Relaxed point defects in Bi4As2Se3 (P-3m1)

Each is one defect in a periodic cell, named by the atoms that it adds and removes. Nearby atoms may have rearranged, and its site needn't be the most stable one. Unless it was free, the lattice is the bulk crystal's, which may come from another functional.

One interstitial S atom (As14Bi28SSe21, charge -2), loosely relaxed in r2SCAN+rVV10:
64
Lattice="8.3473 7.2289 0 -2.0868 10.8434 0 0 0 16.6988" pbc="T T T"
Se 4.144 7.209 0.004
Bi -0.018 2.355 1.871
Bi 2.075 6.027 1.939
Bi 6.267 6.008 1.936
Bi 4.2 9.649 1.938
Bi 0.062 9.657 1.856
Bi 6.261 13.243 1.939
Bi 2.066 13.291 1.863
As -0.009 4.66 3.439
As 0.018 12.037 3.398
As 4.084 12.109 3.444
As 6.424 15.696 3.406
As 4.181 4.815 3.508
As 2.138 8.428 3.499
As 6.28 8.384 3.5
Bi 4.397 14.67 5.334
Bi 0.105 6.999 5.364
Bi 6.114 10.909 5.369
Bi 4.199 7.259 5.485
Bi 1.983 10.913 5.604
Bi 2.24 3.46 5.666
Bi -1.888 10.998 5.669
Se 0.01 9.139 6.917
Se 6.324 13.251 6.9
Se 2.627 13.533 6.939
Se -0.428 2.63 6.996
Se 2.169 5.954 7.017
Se 6.348 6.08 6.982
Se 4.111 9.652 7.014
S 0.13 12.054 7.075
Se -0.046 4.829 9.728
Se 4.111 4.819 9.741
Se 2.054 8.444 9.73
Se 6.209 8.402 9.741
Se 4.104 12.03 9.73
Se 6.214 15.686 9.717
Se -0.129 12.058 9.981
Bi -0.027 7.247 11.241
Bi 6.23 10.834 11.248
Bi 4.149 14.463 11.245
Bi 2.049 3.675 11.345
Bi 4.147 7.235 11.271
Bi 2.076 10.826 11.333
Bi 8.27 7.196 11.386
As 6.236 13.252 13.143
As -0.057 2.406 13.202
As 6.189 5.999 13.223
As 2.038 6.056 13.209
As -0.037 9.632 13.208
As 4.146 9.635 13.201
As 2.058 13.27 13.183
Bi -0.023 4.839 14.783
Bi 4.144 4.83 14.802
Bi 6.249 8.441 14.813
Bi 2.084 8.451 14.817
Bi 0.002 12.066 14.774
Bi 4.185 12.079 14.768
Bi 6.246 15.642 14.798
Se 2.022 3.615 16.648
Se -0.011 7.209 16.649
Se 6.233 10.828 16.634
Se 2.119 10.871 16.611
Se 4.159 14.459 16.642
Se 6.26 17.997 16.622

One interstitial S atom (As14Bi28SSe21), relaxed in r2SCAN+rVV10:
64
Lattice="8.3473 7.2289 0 -2.0868 10.8434 0 0 0 16.6988" pbc="T T T"
Bi 2.079 6.015 1.834
Bi 0.036 9.695 1.829
Bi 4.2 9.663 1.832
Bi 6.239 13.295 1.811
Bi -0.001 2.425 1.873
Bi 6.263 6.058 1.86
Bi 2.086 13.259 1.876
As -0.069 4.846 3.406
As 2.142 8.411 3.408
As 4.177 12.047 3.408
As 6.297 15.7 3.408
As 4.168 4.777 3.451
As 6.274 8.442 3.456
As 0.012 12.047 3.478
Bi 1.992 3.772 5.279
Bi 2.184 10.743 5.309
Bi 4.352 14.589 5.289
Bi 0.048 0.082 5.414
Bi 4.229 7.219 5.381
Bi 0.054 7.331 5.375
Bi 6.249 10.917 5.379
Se -0.078 2.488 6.896
Se 6.295 6.016 6.945
Se 2.081 6.101 6.894
Se 4.21 9.552 6.902
Se 0.047 9.666 6.933
S 3.053 12.775 6.876
Se 6.366 13.332 6.894
Se 1.048 13.419 7.452
Se -0.032 4.792 9.674
Se 4.159 4.834 9.715
Se 2.07 8.43 9.673
Se 6.247 8.413 9.687
Se 6.223 15.648 9.677
Se -0.11 11.948 9.82
Se 4.152 11.995 9.785
Bi 2.092 3.6 11.248
Bi 0.019 7.218 11.171
Bi 4.206 7.222 11.219
Bi 6.285 10.814 11.238
Bi 4.187 14.457 11.225
Bi 2.094 10.788 11.293
Bi 6.22 18.013 11.301
As 2.055 6.01 13.149
As -0.018 2.39 13.176
As 6.201 6.008 13.2
As -0.035 9.609 13.181
As 4.157 9.63 13.186
As 2.061 13.246 13.161
As 6.25 13.244 13.163
Bi 0.02 4.826 14.735
Bi 0.024 12.045 14.733
Bi 4.204 12.062 14.726
Bi 4.16 4.82 14.759
Bi 2.102 8.427 14.755
Bi 6.272 8.432 14.77
Bi 6.262 15.654 14.759
Se 2.063 10.802 16.648
Se 6.254 10.838 16.646
Se 2.064 3.591 16.663
Se -0.019 7.227 16.657
Se 4.15 7.208 16.656
Se 4.122 14.459 16.653
Se 6.228 18.034 16.677

One interstitial S atom (As14Bi28SSe21, charge +2), loosely relaxed in r2SCAN+rVV10:
64
Lattice="8.3473 7.2289 0 -2.0868 10.8434 0 0 0 16.6988" pbc="T T T"
Bi 2.04 5.928 1.816
Bi 0.01 9.625 1.826
Bi 6.162 13.248 1.797
Bi -0.056 2.332 1.868
Bi 6.199 6.009 1.858
Bi 4.175 9.592 1.854
Bi 2.037 13.208 1.907
As -0.05 4.804 3.422
As 4.141 4.806 3.44
As 2.078 8.388 3.422
As 4.151 12.039 3.425
As 6.261 15.658 3.398
As 6.234 8.397 3.469
As -0.025 12.025 3.461
Bi 4.303 14.494 5.227
Bi 1.843 3.658 5.281
Bi 2.024 10.569 5.301
Bi 4.152 7.128 5.428
Bi -0.039 7.179 5.389
Bi 8.313 7.213 5.431
Bi 6.163 10.803 5.428
S 2.111 13.208 6.38
Se -0.05 2.411 6.942
Se 2.039 5.981 6.935
Se 6.261 5.982 6.933
Se -0.022 9.592 6.945
Se 4.132 9.588 6.94
Se 6.234 13.242 6.914
Se 2.749 13.653 8.463
Se -0.018 4.786 9.677
Se 2.041 8.458 9.654
Se 6.239 8.472 9.671
Se -0.048 12.05 9.667
Se 6.223 15.646 9.68
Se 4.05 4.951 9.78
Se 4.204 11.958 9.758
Bi 2.06 3.592 11.248
Bi 0.022 7.199 11.169
Bi -2.067 10.811 11.179
Bi 2.024 10.814 11.226
Bi 4.187 7.4 11.251
Bi 6.416 10.768 11.316
Bi 4.278 14.502 11.377
As 6.211 6.05 13.147
As -0.02 2.402 13.197
As 2.046 6.033 13.151
As -0.036 9.642 13.152
As 4.14 9.648 13.176
As 2.07 13.257 13.162
As 6.229 13.28 13.158
Bi 4.163 4.828 14.701
Bi 4.181 12.079 14.73
Bi 0.051 4.823 14.777
Bi 2.083 8.417 14.759
Bi 6.259 8.432 14.802
Bi 0.053 11.995 14.764
Bi 6.257 15.677 14.765
Se 2.022 3.636 16.64
Se 8.329 7.236 16.643
Se -0.045 7.256 16.638
Se 2.052 10.84 16.649
Se 4.148 14.44 16.642
Se 4.137 7.229 16.653
Se 6.224 10.834 16.663

One interstitial S atom (As14Bi28SSe21, charge +1, atomic moments summing to 0.6 μB), loosely relaxed in r2SCAN+rVV10:
64
Lattice="8.3473 7.2289 0 -2.0868 10.8434 0 0 0 16.6988" pbc="T T T"
Bi 2.086 5.993 1.81
Bi 4.211 9.649 1.844
Bi 0.046 9.702 1.83
Bi 6.226 13.303 1.797
Bi -0.004 2.418 1.88
Bi 6.273 6.057 1.854
Bi 2.096 13.257 1.882
As 4.173 4.783 3.443
As -0.066 4.857 3.412
As 2.13 8.401 3.412
As 4.188 12.047 3.419
As 6.302 15.697 3.408
As 6.276 8.431 3.461
As 0.03 12.049 3.489
Bi 1.984 3.814 5.244
Bi 2.168 10.68 5.274
Bi 4.357 14.601 5.269
Bi 0.049 0.087 5.423
Bi 4.246 7.22 5.393
Bi 0.039 7.322 5.383
Bi 6.245 10.915 5.382
Se -0.038 2.49 6.895
Se 2.073 6.096 6.898
Se 4.209 9.554 6.904
Se 0.062 9.683 6.939
S 3.004 12.764 6.853
Se 6.338 13.318 6.898
Se 6.304 6.017 6.953
Se 1.081 13.499 7.491
Se -0.031 4.79 9.669
Se 4.127 4.827 9.707
Se 2.076 8.425 9.668
Se 6.24 8.413 9.685
Se 6.237 15.647 9.67
Se -0.114 11.961 9.827
Se 4.161 11.99 9.769
Bi 0.019 7.214 11.162
Bi 4.195 7.231 11.219
Bi 6.286 10.809 11.236
Bi 4.196 14.436 11.214
Bi 2.066 3.602 11.253
Bi 2.093 10.793 11.28
Bi 6.209 18.013 11.291
As -0.016 2.385 13.188
As 2.057 6.019 13.158
As 6.196 6.009 13.2
As -0.034 9.608 13.178
As 4.153 9.627 13.178
As 2.068 13.237 13.165
As 6.24 13.252 13.159
Bi 0.02 4.825 14.747
Bi 0.024 12.026 14.727
Bi 4.201 12.065 14.721
Bi 4.157 4.821 14.751
Bi 2.093 8.432 14.757
Bi 6.274 8.424 14.769
Bi 6.26 15.656 14.757
Se 2.049 3.599 16.678
Se -0.014 7.224 16.662
Se 4.151 7.203 16.668
Se 8.313 7.205 16.683
Se 2.077 10.814 16.665
Se 6.266 10.834 16.668
Se 4.128 14.453 16.655
